Relaxed structures from a DFT study of C on Si's site at the coherent twin boundary on (111) in Si (Fd-3m)

They can include metastable forms, forms that only their symmetry keeps from distorting, and reference structures, such as a clean host or a free molecule. Many lattices were held, and may come from another functional. Learned potentials proposed many of the starting structures, and made any amorphous part.

A periodic cell with the fault and a point defect at one site (1 C and 287 Si atoms), relaxed in r2SCAN:
288
Lattice="11.54 -6.6626 0 0 13.3252 0 0 0 37.7229" pbc="T T T"
Si 5.77 -3.329 0
Si 9.618 -3.333 0
Si 0.001 0.001 -0.002
Si 7.691 0.001 -0.002
Si 9.614 3.329 0
Si 0.002 6.661 0
Si 3.846 6.66 -0.002
Si 7.69 6.662 0
Si 1.923 9.996 0
Si 3.846 0.037 0.055
Si 1.955 3.313 0.056
Si 5.738 3.313 0.056
Si 9.614 -3.33 2.351
Si 0.006 0.003 2.351
Si 7.684 0.003 2.351
Si 11.536 -0.001 2.352
Si 3.845 0.053 2.436
Si 1.969 3.303 2.436
Si 5.722 3.303 2.436
Si 9.617 3.332 2.351
Si 3.846 6.653 2.351
Si 7.695 6.662 2.351
Si 1.923 9.991 2.351
Si 5.768 9.991 2.352
Si 7.693 -4.443 3.132
Si 1.929 -1.113 3.133
Si 5.762 -1.112 3.133
Si 9.609 -1.108 3.129
Si 0.001 2.227 3.133
Si 7.69 2.227 3.133
Si 1.918 5.546 3.133
Si 5.774 5.546 3.133
Si 9.622 5.555 3.128
Si -0.001 8.883 3.132
Si 3.845 8.875 3.129
Si 3.846 2.22 3.471
Si 9.602 -1.105 5.481
Si 1.977 -1.032 5.477
Si 5.713 -1.033 5.477
Si 0.095 2.227 5.477
C 3.845 2.22 5.483
Si 7.595 2.228 5.477
Si 11.538 2.22 5.482
Si 1.962 5.463 5.477
Si 5.727 5.463 5.477
Si 9.627 5.558 5.48
Si 3.845 8.868 5.48
Si 7.692 8.882 5.482
Si 2.197 1.268 6.151
Si 5.493 1.267 6.151
Si 3.845 4.123 6.151
Si 9.668 -5.538 6.256
Si 7.652 -2.184 6.256
Si 11.533 -2.219 6.253
Si 9.562 1.125 6.255
Si 7.697 4.443 6.253
Si 1.935 7.718 6.255
Si 5.755 7.718 6.255
Si 0.038 11.142 6.256
Si 3.845 11.097 6.253
Si 1.977 1.141 8.533
Si 5.712 1.141 8.533
Si 3.845 4.375 8.533
Si 9.624 -5.549 8.602
Si 3.845 -2.217 8.604
Si 7.683 -2.217 8.602
Si 9.606 1.114 8.602
Si 0.003 4.438 8.604
Si 7.687 4.438 8.604
Si 1.922 7.762 8.602
Si 5.768 7.762 8.602
Si 0.007 11.108 8.602
Si 0.036 0.02 9.338
Si 7.654 0.021 9.338
Si 3.845 6.618 9.337
Si 9.614 -3.325 9.388
Si 3.845 0.005 9.397
Si 11.532 -0.004 9.388
Si 1.927 3.327 9.397
Si 5.763 3.327 9.397
Si 9.617 3.337 9.388
Si 7.699 6.659 9.388
Si 1.928 9.988 9.388
Si 5.763 9.988 9.388
Si 0.018 0.01 11.729
Si 7.673 0.01 11.729
Si 3.846 6.64 11.729
Si 9.613 -3.328 11.762
Si 3.846 0.001 11.769
Si 11.534 -0.001 11.762
Si 1.924 3.33 11.769
Si 5.768 3.33 11.769
Si 9.618 3.335 11.762
Si 7.697 6.662 11.762
Si 1.925 9.989 11.762
Si 5.767 9.989 11.762
Si 9.627 -5.554 12.538
Si 7.687 -2.212 12.538
Si 9.605 1.109 12.538
Si 1.929 7.763 12.538
Si 5.763 7.763 12.538
Si 0.004 11.113 12.538
Si 11.538 -2.221 12.553
Si 1.925 1.111 12.557
Si 5.766 1.111 12.557
Si 3.846 4.437 12.557
Si 7.693 4.441 12.553
Si 3.846 11.102 12.553
Si 9.622 -5.554 14.897
Si 3.847 -2.222 14.908
Si 7.692 -2.216 14.897
Si 1.923 1.11 14.911
Si 5.77 1.11 14.911
Si 9.611 1.108 14.896
Si -0.001 4.442 14.908
Si 3.847 4.442 14.911
Si 7.694 4.441 14.908
Si 1.927 7.769 14.897
Si 5.766 7.769 14.896
Si 0.001 11.109 14.897
Si 7.693 -4.442 15.677
Si 1.923 -1.112 15.694
Si 5.77 -1.112 15.694
Si 9.615 -1.11 15.69
Si -0.001 2.221 15.694
Si 3.846 2.22 15.695
Si 7.694 2.221 15.694
Si 1.923 5.552 15.694
Si 5.77 5.552 15.694
Si 9.618 5.552 15.691
Si 0 8.883 15.677
Si 3.846 8.881 15.69
Si 7.694 -4.442 18.04
Si 9.616 -1.11 18.049
Si 9.618 5.552 18.049
Si 0 8.883 18.039
Si 3.847 8.882 18.049
Si 1.923 -1.111 18.052
Si 5.771 -1.111 18.051
Si 0 2.221 18.052
Si 3.847 2.22 18.053
Si 7.694 2.221 18.052
Si 1.923 5.552 18.051
Si 5.771 5.553 18.052
Si 5.771 -3.333 18.835
Si 9.615 -3.332 18.835
Si 0 0 18.839
Si 3.847 -0.001 18.839
Si 7.694 0 18.839
Si 1.923 3.331 18.839
Si 5.771 3.331 18.839
Si 9.619 3.331 18.835
Si -0.001 6.664 18.835
Si 3.847 6.662 18.839
Si 7.695 6.664 18.835
Si 1.923 9.992 18.835
Si 5.772 -3.332 21.194
Si 9.616 -3.331 21.194
Si 0.001 0 21.197
Si 3.848 0 21.197
Si 7.694 0 21.197
Si 1.924 3.332 21.197
Si 5.771 3.332 21.197
Si 9.619 3.331 21.195
Si 0 6.664 21.194
Si 3.848 6.663 21.197
Si 7.695 6.664 21.195
Si 1.924 9.993 21.194
Si 9.617 -5.552 21.984
Si 3.847 -2.222 21.983
Si 7.694 -2.221 21.984
Si 1.924 1.11 21.985
Si 5.771 1.11 21.984
Si 9.618 1.111 21.984
Si 0 4.442 21.983
Si 3.848 4.442 21.984
Si 7.695 4.442 21.983
Si 1.924 7.773 21.984
Si 5.771 7.773 21.984
Si 0.001 11.104 21.984
Si 9.618 -5.552 24.342
Si 3.848 -2.221 24.342
Si 7.695 -2.221 24.342
Si 1.925 1.111 24.343
Si 5.772 1.111 24.343
Si 9.618 1.111 24.342
Si 0.001 4.442 24.342
Si 3.848 4.442 24.342
Si 7.695 4.442 24.342
Si 1.925 7.774 24.342
Si 5.772 7.773 24.342
Si 0.002 11.104 24.342
Si 7.694 -4.441 25.13
Si 1.924 -1.11 25.13
Si 5.772 -1.11 25.13
Si 9.618 -1.11 25.13
Si 0.001 2.221 25.13
Si 3.848 2.221 25.129
Si 7.695 2.221 25.13
Si 1.925 5.553 25.13
Si 5.771 5.553 25.13
Si 9.618 5.553 25.13
Si 0.001 8.884 25.13
Si 3.848 8.883 25.13
Si 7.695 -4.441 27.487
Si 1.924 -1.11 27.486
Si 5.772 -1.11 27.486
Si 9.618 -1.11 27.486
Si 0.001 2.22 27.486
Si 3.848 2.221 27.485
Si 7.695 2.221 27.486
Si 1.925 5.553 27.486
Si 5.771 5.553 27.486
Si 9.618 5.553 27.486
Si 0.001 8.884 27.487
Si 3.848 8.884 27.486
Si 5.771 -3.33 28.276
Si 9.618 -3.331 28.277
Si 0 0 28.28
Si 3.848 0 28.276
Si 7.695 0 28.28
Si 1.924 3.332 28.276
Si 5.771 3.332 28.275
Si 9.617 3.332 28.277
Si 0.001 6.663 28.276
Si 3.848 6.664 28.28
Si 7.694 6.663 28.277
Si 1.925 9.995 28.277
Si 5.77 -3.33 30.653
Si 9.618 -3.331 30.653
Si 3.847 0.001 30.652
Si 7.696 -0.001 30.659
Si 1.924 3.332 30.652
Si 5.771 3.332 30.651
Si 9.616 3.331 30.653
Si 0.002 6.662 30.653
Si 3.847 6.666 30.659
Si 7.693 6.662 30.653
Si 11.538 6.661 30.659
Si 1.924 9.996 30.653
Si 7.694 -4.441 31.441
Si 1.925 -1.109 31.445
Si 5.77 -1.109 31.445
Si 9.622 -1.113 31.45
Si 0.002 2.222 31.445
Si 3.848 2.221 31.441
Si 7.693 2.222 31.445
Si 9.613 5.55 31.45
Si 1.924 5.552 31.445
Si 5.77 5.551 31.445
Si 0.001 8.884 31.441
Si 3.848 8.89 31.45
Si 7.693 -4.442 33.796
Si 1.924 -1.108 33.801
Si 5.769 -1.108 33.801
Si 9.626 -1.116 33.808
Si 0.002 2.22 33.801
Si 3.847 2.221 33.795
Si 7.691 2.22 33.801
Si 9.607 5.547 33.809
Si 1.925 5.551 33.801
Si 5.768 5.55 33.801
Si 0 8.883 33.796
Si 3.847 8.895 33.808
Si 9.616 -5.553 34.582
Si 3.847 -2.206 34.605
Si 7.695 -2.221 34.582
Si 1.927 1.113 34.588
Si 5.767 1.112 34.588
Si 9.617 1.11 34.582
Si 0.013 4.435 34.605
Si 3.847 4.438 34.588
Si 7.681 4.435 34.606
Si 1.924 7.774 34.582
Si 5.769 7.774 34.582
Si -0.001 11.104 34.582
Si 7.695 -2.221 36.937
Si 1.928 1.113 36.946
Si 5.765 1.113 36.947
Si 9.617 1.108 36.936
Si 3.846 4.436 36.947
Si 11.537 4.442 36.936
Si 1.924 7.774 36.937
Si 5.768 7.774 36.936
Si 9.616 7.771 36.936
Si 3.846 -2.195 36.972
Si 0.022 4.428 36.972
Si 7.67 4.428 36.972

A periodic cell with the fault and a point defect at one site (1 C and 287 Si atoms), relaxed in r2SCAN:
288
Lattice="11.54 -6.6626 0 0 13.3252 0 0 0 37.7229" pbc="T T T"
Si 5.77 -3.321 0.001
Si 9.625 -3.336 0.001
Si 0.004 0.002 -0.003
Si 7.69 0.002 -0.003
Si 9.608 3.327 0.001
Si 0.009 6.657 0
Si 3.847 6.658 -0.004
Si 7.685 6.658 0.001
Si 1.924 10.003 0.001
Si 3.847 0.065 0.071
Si 1.98 3.299 0.071
Si 5.714 3.299 0.071
Si 5.756 -3.279 2.349
Si 9.669 -3.347 2.349
Si 9.563 3.315 2.349
Si 0.039 6.624 2.349
Si 7.653 6.623 2.349
Si 1.936 10.047 2.349
Si 7.698 -0.004 2.35
Si 3.846 6.668 2.35
Si 11.534 6.659 2.35
Si 3.846 0.317 2.455
Si 2.197 3.172 2.455
Si 5.494 3.172 2.455
Si 7.693 -4.443 3.124
Si 9.628 -1.118 3.125
Si 1.964 -1.023 3.128
Si 5.728 -1.023 3.128
Si 0.095 2.212 3.128
C 3.846 2.221 3.126
Si 7.596 2.212 3.128
Si 1.978 5.472 3.128
Si 5.714 5.472 3.128
Si 9.604 5.544 3.126
Si -0.001 8.883 3.124
Si 3.846 8.897 3.125
Si 3.846 2.22 5.137
Si 7.693 -4.443 5.473
Si 1.918 -1.106 5.473
Si 5.775 -1.105 5.472
Si 9.623 -1.115 5.477
Si 0.001 2.213 5.472
Si 7.691 2.213 5.473
Si 9.61 5.548 5.477
Si 1.93 5.553 5.472
Si 5.762 5.553 5.473
Si -0.001 8.883 5.473
Si 3.846 8.89 5.477
Si 1.969 1.136 6.17
Si 5.723 1.137 6.171
Si 3.846 4.388 6.17
Si 3.847 -2.212 6.253
Si 7.695 -2.222 6.254
Si 9.618 1.108 6.254
Si 0.008 4.437 6.253
Si 7.685 4.437 6.253
Si 11.537 4.441 6.254
Si 1.924 7.775 6.253
Si 5.768 7.775 6.254
Si 9.615 7.771 6.254
Si 1.954 1.128 8.549
Si 5.737 1.128 8.549
Si 3.846 4.404 8.549
Si 9.618 -5.551 8.604
Si 3.846 -2.219 8.604
Si 7.69 -2.221 8.604
Si 9.614 1.112 8.604
Si 0.001 4.44 8.604
Si 7.691 4.44 8.604
Si 1.922 7.77 8.604
Si 5.77 7.77 8.604
Si 0.002 11.105 8.604
Si 9.616 -3.329 9.392
Si 0.022 0.013 9.358
Si 3.846 0.004 9.383
Si 7.67 0.013 9.357
Si 11.537 -0.002 9.392
Si 1.927 3.328 9.383
Si 5.765 3.328 9.383
Si 9.616 3.334 9.392
Si 3.846 6.636 9.357
Si 7.695 6.661 9.392
Si 1.925 9.992 9.392
Si 5.767 9.992 9.392
Si 0.011 0.006 11.743
Si 7.682 0.006 11.743
Si 3.846 6.65 11.743
Si 9.616 -3.33 11.766
Si 3.846 0.003 11.759
Si 11.538 -0.001 11.766
Si 1.926 3.329 11.759
Si 5.767 3.329 11.759
Si 9.617 3.333 11.766
Si 7.695 6.662 11.766
Si 1.925 9.992 11.766
Si 5.769 9.992 11.766
Si 9.623 -5.554 12.546
Si 7.691 -2.215 12.546
Si 9.61 1.109 12.546
Si 1.927 7.768 12.546
Si 5.765 7.768 12.546
Si 0.002 11.11 12.546
Si 3.846 -2.219 12.552
Si 1.925 1.111 12.553
Si 5.767 1.111 12.553
Si 0.001 4.44 12.552
Si 3.846 4.439 12.553
Si 7.691 4.44 12.553
Si 9.62 -5.554 14.904
Si 3.847 -2.22 14.908
Si 7.693 -2.218 14.904
Si 1.924 1.11 14.909
Si 5.77 1.11 14.909
Si 9.614 1.109 14.904
Si 0.001 4.441 14.908
Si 3.847 4.441 14.909
Si 7.692 4.44 14.908
Si 1.926 7.771 14.904
Si 5.767 7.771 14.904
Si 0 11.108 14.904
Si 7.693 -4.442 15.686
Si 1.923 -1.11 15.696
Si 5.77 -1.11 15.696
Si 9.617 -1.111 15.694
Si 0 2.22 15.696
Si 3.846 2.221 15.696
Si 7.693 2.22 15.696
Si 1.924 5.552 15.696
Si 5.769 5.552 15.696
Si 9.616 5.552 15.694
Si 0 8.883 15.686
Si 3.846 8.883 15.694
Si 7.694 -4.442 18.047
Si 0 8.883 18.047
Si 1.923 -1.11 18.053
Si 5.77 -1.11 18.053
Si 9.617 -1.111 18.052
Si 0 2.221 18.053
Si 3.847 2.221 18.054
Si 7.694 2.22 18.053
Si 1.924 5.552 18.053
Si 5.77 5.552 18.053
Si 9.617 5.552 18.052
Si 3.847 8.883 18.052
Si 5.771 -3.332 18.839
Si 9.616 -3.332 18.839
Si 0 0 18.84
Si 3.847 0 18.841
Si 7.694 0 18.841
Si 1.923 3.331 18.841
Si 5.77 3.331 18.841
Si 9.617 3.331 18.839
Si 0 6.663 18.839
Si 3.847 6.663 18.841
Si 7.693 6.663 18.839
Si 1.923 9.993 18.839
Si 5.77 -3.331 21.198
Si 9.617 -3.331 21.198
Si 0 0 21.199
Si 3.847 0 21.199
Si 7.694 0 21.199
Si 1.924 3.331 21.199
Si 5.77 3.332 21.199
Si 9.617 3.331 21.198
Si 0 6.663 21.198
Si 3.847 6.663 21.199
Si 7.694 6.663 21.198
Si 1.923 9.994 21.198
Si 9.617 -5.552 21.986
Si 3.847 -2.221 21.987
Si 7.693 -2.221 21.986
Si 1.923 1.11 21.987
Si 5.77 1.11 21.987
Si 9.617 1.111 21.986
Si 0 4.442 21.986
Si 3.847 4.442 21.987
Si 7.694 4.442 21.987
Si 1.923 7.773 21.986
Si 5.77 7.773 21.986
Si 0 11.104 21.986
Si 9.617 -5.552 24.344
Si 3.847 -2.22 24.346
Si 7.694 -2.221 24.344
Si 1.924 1.111 24.345
Si 5.771 1.11 24.345
Si 9.617 1.111 24.344
Si 0 4.442 24.346
Si 3.847 4.442 24.345
Si 7.694 4.442 24.346
Si 1.924 7.773 24.344
Si 5.77 7.773 24.344
Si 0 11.104 24.344
Si 7.693 -4.442 25.132
Si 1.923 -1.11 25.133
Si 5.771 -1.11 25.133
Si 9.617 -1.11 25.132
Si 0 2.22 25.133
Si 3.847 2.221 25.132
Si 7.694 2.22 25.133
Si 1.924 5.553 25.132
Si 5.77 5.553 25.133
Si 9.617 5.553 25.132
Si 0 8.883 25.132
Si 3.847 8.883 25.132
Si 7.694 -4.442 27.488
Si 1.922 -1.11 27.489
Si 5.772 -1.11 27.489
Si 9.617 -1.11 27.488
Si 0 2.219 27.489
Si 3.847 2.221 27.487
Si 7.694 2.22 27.489
Si 1.925 5.553 27.489
Si 5.77 5.553 27.489
Si 9.618 5.553 27.488
Si 0.001 8.884 27.488
Si 3.847 8.884 27.488
Si 5.77 -3.331 28.278
Si 9.617 -3.331 28.278
Si 3.847 -0.001 28.277
Si 7.696 -0.001 28.284
Si 1.923 3.332 28.277
Si 5.771 3.332 28.277
Si 9.617 3.332 28.278
Si 0 6.662 28.278
Si 3.847 6.665 28.284
Si 7.694 6.662 28.278
Si 11.539 6.662 28.285
Si 1.924 9.994 28.278
Si 5.77 -3.331 30.654
Si 9.617 -3.332 30.654
Si 3.847 -0.001 30.653
Si 7.698 -0.003 30.664
Si 1.923 3.332 30.653
Si 5.771 3.332 30.653
Si 9.616 3.331 30.654
Si 0.001 6.662 30.654
Si 3.847 6.668 30.664
Si 7.693 6.662 30.654
Si 11.535 6.66 30.665
Si 1.924 9.995 30.654
Si 7.694 -4.442 31.443
Si 1.924 -1.111 31.446
Si 5.77 -1.111 31.446
Si 0 2.222 31.446
Si 3.847 2.221 31.438
Si 7.694 2.222 31.446
Si 1.923 5.552 31.446
Si 5.771 5.552 31.446
Si 0 8.883 31.443
Si 9.625 -1.115 31.456
Si 9.609 5.548 31.457
Si 3.847 8.893 31.456
Si 7.693 -4.442 33.798
Si 1.922 -1.11 33.802
Si 5.771 -1.11 33.802
Si 9.633 -1.12 33.817
Si 0 2.219 33.802
Si 3.847 2.221 33.791
Si 7.693 2.219 33.802
Si 9.6 5.543 33.818
Si 1.925 5.553 33.801
Si 5.769 5.553 33.802
Si 0 8.883 33.798
Si 3.847 8.902 33.817
Si 3.847 -2.196 34.618
Si 7.698 -2.221 34.584
Si 1.925 1.111 34.578
Si 5.769 1.111 34.578
Si 9.619 1.107 34.585
Si 0.022 4.429 34.618
Si 3.847 4.441 34.578
Si 7.671 4.429 34.618
Si 11.536 4.441 34.585
Si 1.925 7.777 34.584
Si 5.769 7.777 34.585
Si 9.614 7.77 34.585
Si 7.7 -2.219 36.939
Si 1.929 1.114 36.932
Si 5.764 1.113 36.932
Si 9.619 1.105 36.94
Si 3.847 4.435 36.932
Si 11.534 4.443 36.94
Si 1.928 7.778 36.939
Si 5.766 7.778 36.94
Si 9.615 7.767 36.94
Si 3.847 -2.178 36.991
Si 0.037 4.42 36.991
Si 7.656 4.42 36.991

A periodic cell with the fault and a point defect at one site (1 C and 287 Si atoms), relaxed in r2SCAN:
288
Lattice="11.54 -6.6626 0 0 13.3252 0 0 0 37.7229" pbc="T T T"
Si -0.001 0 1.997
Si 5.776 -3.335 2.336
Si 9.623 -3.33 2.332
Si 3.844 -0.007 2.331
Si 7.693 0 2.333
Si 1.916 3.332 2.332
Si 5.763 3.327 2.336
Si 9.611 3.337 2.332
Si 0 6.671 2.336
Si 3.846 6.663 2.333
Si 7.694 6.656 2.332
Si 1.928 9.999 2.332
Si 1.877 -1.084 3.029
Si 0 2.167 3.029
Si 9.662 5.579 3.029
Si 7.701 -4.446 3.114
Si 5.771 -1.113 3.113
Si 9.618 -1.108 3.113
Si 3.839 2.216 3.114
Si 7.691 2.221 3.113
Si 1.922 5.554 3.113
Si 5.768 5.55 3.113
Si 0 8.893 3.114
Si 3.849 8.883 3.113
Si 1.891 -1.092 5.409
Si -0.001 2.185 5.409
Si 9.647 5.571 5.41
Si 7.694 -4.442 5.467
Si 5.767 -1.108 5.465
Si 9.616 -1.113 5.465
Si 3.844 2.22 5.467
Si 7.695 2.222 5.465
Si 1.923 5.55 5.465
Si 5.771 5.555 5.465
Si 0 8.886 5.467
Si 3.843 8.885 5.465
Si 9.621 -5.554 6.24
Si 3.824 -2.207 6.216
Si 1.918 1.108 6.24
Si 0 4.416 6.216
Si 7.715 4.455 6.216
Si 0 11.111 6.24
Si 7.691 -2.221 6.25
Si 5.77 1.113 6.251
Si 9.618 1.109 6.25
Si 3.849 4.441 6.25
Si 1.921 7.772 6.25
Si 5.769 7.776 6.251
Si 9.619 -5.553 8.597
Si 3.834 -2.213 8.581
Si 7.692 -2.22 8.603
Si 1.919 1.109 8.597
Si 5.77 1.112 8.604
Si 9.617 1.11 8.603
Si -0.001 4.428 8.58
Si 3.847 4.442 8.603
Si 7.705 4.45 8.581
Si 1.922 7.773 8.603
Si 5.769 7.775 8.604
Si -0.001 11.109 8.597
Si 5.76 -3.325 9.381
Si 9.617 -3.333 9.388
Si 0 0.001 9.393
Si 3.843 0.002 9.388
Si 7.693 0.001 9.393
Si 1.922 3.329 9.388
Si 5.779 3.338 9.381
Si 9.618 3.334 9.388
Si -0.001 6.653 9.38
Si 3.846 6.663 9.393
Si 7.696 6.665 9.388
Si 1.92 9.997 9.388
Si 5.766 -3.328 11.76
Si 9.617 -3.331 11.765
Si 0 0.001 11.769
Si 3.845 0.001 11.765
Si 7.693 0.001 11.768
Si 1.922 3.332 11.765
Si 5.774 3.335 11.76
Si 9.617 3.333 11.765
Si 0 6.659 11.76
Si 3.846 6.664 11.768
Si 7.694 6.664 11.765
Si 1.922 9.996 11.765
Si 9.616 -5.551 12.558
Si 3.845 -2.219 12.557
Si 7.691 -2.221 12.554
Si 1.923 1.112 12.557
Si 5.769 1.114 12.554
Si 9.618 1.111 12.554
Si -0.001 4.441 12.557
Si 3.847 4.442 12.554
Si 7.694 4.444 12.557
Si 1.921 7.774 12.554
Si 5.77 7.776 12.554
Si -0.001 11.106 12.557
Si 9.617 -5.551 14.914
Si 3.847 -2.219 14.913
Si 7.693 -2.22 14.911
Si 1.923 1.112 14.913
Si 5.77 1.113 14.911
Si 9.618 1.111 14.911
Si 0 4.443 14.913
Si 3.847 4.442 14.911
Si 7.693 4.443 14.913
Si 1.922 7.774 14.911
Si 5.77 7.776 14.911
Si 0 11.106 14.913
Si 7.693 -4.44 15.701
Si 1.923 -1.109 15.701
Si 5.77 -1.109 15.699
Si 9.616 -1.109 15.699
Si 0 2.222 15.7
Si 3.847 2.222 15.7
Si 7.694 2.222 15.699
Si 1.924 5.553 15.699
Si 5.77 5.554 15.699
Si 9.616 5.553 15.701
Si 0 8.885 15.7
Si 3.846 8.884 15.699
Si 7.694 -4.44 18.059
Si 1.924 -1.109 18.059
Si 5.771 -1.109 18.057
Si 9.617 -1.109 18.058
Si 0 2.223 18.058
Si 3.847 2.222 18.058
Si 7.694 2.222 18.058
Si 1.924 5.554 18.058
Si 5.77 5.554 18.057
Si 9.617 5.553 18.059
Si 0 8.885 18.058
Si 3.847 8.885 18.058
Si 5.77 -3.33 18.846
Si 9.617 -3.33 18.847
Si 0 0.001 18.846
Si 3.847 0.001 18.846
Si 7.694 0.001 18.846
Si 1.924 3.333 18.846
Si 5.77 3.333 18.845
Si 9.617 3.332 18.847
Si 0 6.664 18.846
Si 3.847 6.664 18.846
Si 7.693 6.664 18.847
Si 1.924 9.995 18.847
Si 5.772 -3.331 21.205
Si 9.618 -3.33 21.205
Si 0.001 0.001 21.204
Si 3.848 0.001 21.205
Si 7.694 0.001 21.205
Si 1.924 3.332 21.205
Si 5.77 3.332 21.205
Si 9.617 3.332 21.205
Si 0.001 6.664 21.205
Si 3.847 6.663 21.205
Si 7.694 6.663 21.205
Si 1.924 9.994 21.205
Si 9.617 -5.551 21.992
Si 3.848 -2.221 21.992
Si 7.695 -2.22 21.994
Si 1.924 1.111 21.992
Si 5.771 1.111 21.993
Si 9.617 1.111 21.994
Si 0.001 4.443 21.992
Si 3.847 4.443 21.993
Si 7.693 4.442 21.992
Si 1.925 7.774 21.994
Si 5.771 7.773 21.994
Si 0.001 11.105 21.992
Si 1.924 1.11 24.35
Si 9.618 -5.553 24.35
Si 3.849 -2.222 24.35
Si 7.696 -2.22 24.352
Si 5.771 1.109 24.352
Si 9.617 1.111 24.352
Si 0.001 4.442 24.35
Si 3.847 4.442 24.352
Si 7.694 4.441 24.35
Si 1.926 7.774 24.352
Si 5.771 7.771 24.352
Si 0.001 11.104 24.35
Si 7.695 -4.442 25.137
Si 1.925 -1.111 25.136
Si 5.771 -1.113 25.14
Si 9.62 -1.11 25.141
Si 0.001 2.221 25.136
Si 3.848 2.22 25.137
Si 7.692 2.221 25.141
Si 5.771 5.55 25.141
Si 1.923 5.553 25.141
Si 9.617 5.551 25.137
Si 0.001 8.883 25.137
Si 3.85 8.884 25.141
Si 7.696 -4.443 27.492
Si 1.926 -1.112 27.492
Si 5.772 -1.115 27.498
Si 9.621 -1.109 27.498
Si 0.001 2.221 27.492
Si 3.847 2.219 27.492
Si 7.692 2.221 27.498
Si 5.771 5.548 27.498
Si 1.922 5.554 27.498
Si 9.617 5.551 27.492
Si 0.001 8.884 27.492
Si 3.851 8.884 27.498
Si 5.778 -3.336 28.295
Si 9.618 -3.332 28.284
Si 0.001 -0.001 28.277
Si 3.848 -0.001 28.284
Si 7.695 -0.001 28.283
Si 1.925 3.33 28.284
Si 5.765 3.327 28.295
Si 9.618 3.33 28.284
Si 0.001 6.669 28.295
Si 3.848 6.662 28.283
Si 7.694 6.662 28.284
Si 1.924 9.993 28.284
Si 5.787 -3.342 30.677
Si 9.62 -3.332 30.66
Si 0.001 -0.001 30.65
Si 3.847 -0.003 30.66
Si 7.694 -0.001 30.658
Si 1.922 3.331 30.66
Si 5.755 3.321 30.677
Si 9.616 3.332 30.661
Si 0.001 6.68 30.677
Si 3.848 6.661 30.658
Si 7.695 6.659 30.66
Si 1.926 9.994 30.66
Si 1.923 -1.11 31.441
Si 5.773 -1.115 31.448
Si 9.62 -1.108 31.448
Si 0.001 2.218 31.442
Si 7.691 2.22 31.448
Si 5.769 5.548 31.448
Si 1.923 5.555 31.448
Si 9.619 5.552 31.442
Si 3.852 8.882 31.448
Si 7.716 -4.455 31.479
Si 3.826 2.207 31.48
Si 0.001 8.908 31.48
Si 1.918 -1.108 33.793
Si 5.772 -1.117 33.8
Si 9.621 -1.106 33.8
Si 0.001 2.214 33.793
Si 7.688 2.221 33.8
Si 5.768 5.545 33.8
Si 1.92 5.556 33.8
Si 9.623 5.555 33.794
Si 3.853 8.884 33.8
Si 7.73 -4.464 33.85
Si 3.81 2.199 33.85
Si 0.001 8.926 33.851
Si 3.844 -2.219 34.58
Si 7.702 -2.227 34.583
Si 5.762 1.105 34.583
Si 9.618 1.12 34.583
Si 0.001 4.437 34.579
Si 3.839 4.436 34.583
Si 7.698 4.443 34.58
Si 1.924 7.782 34.583
Si 5.779 7.768 34.583
Si 9.673 -5.585 34.654
Si 1.868 1.077 34.654
Si 0.001 11.169 34.654
Si 7.733 -2.26 36.931
Si 3.852 -2.225 36.933
Si 5.717 1.094 36.931
Si 9.63 1.164 36.932
Si 0 4.448 36.933
Si 3.807 4.403 36.931
Si 7.688 4.438 36.933
Si 1.91 7.827 36.932
Si 5.822 7.757 36.931
Si 9.89 -5.711 37.037
Si 1.649 0.951 37.038
Si 0 11.423 37.038
Si 9.672 -3.411 37.71
Si 5.783 -3.339 37.707
C 0 0.001 37.709
Si 3.751 -0.009 37.71
Si 7.694 -0.001 37.706
Si 1.868 3.252 37.71
Si 5.758 3.323 37.707
Si 9.658 3.419 37.71
Si 0 6.677 37.707
Si 3.846 6.662 37.706
Si 7.789 6.654 37.71
Si 1.882 10.081 37.71
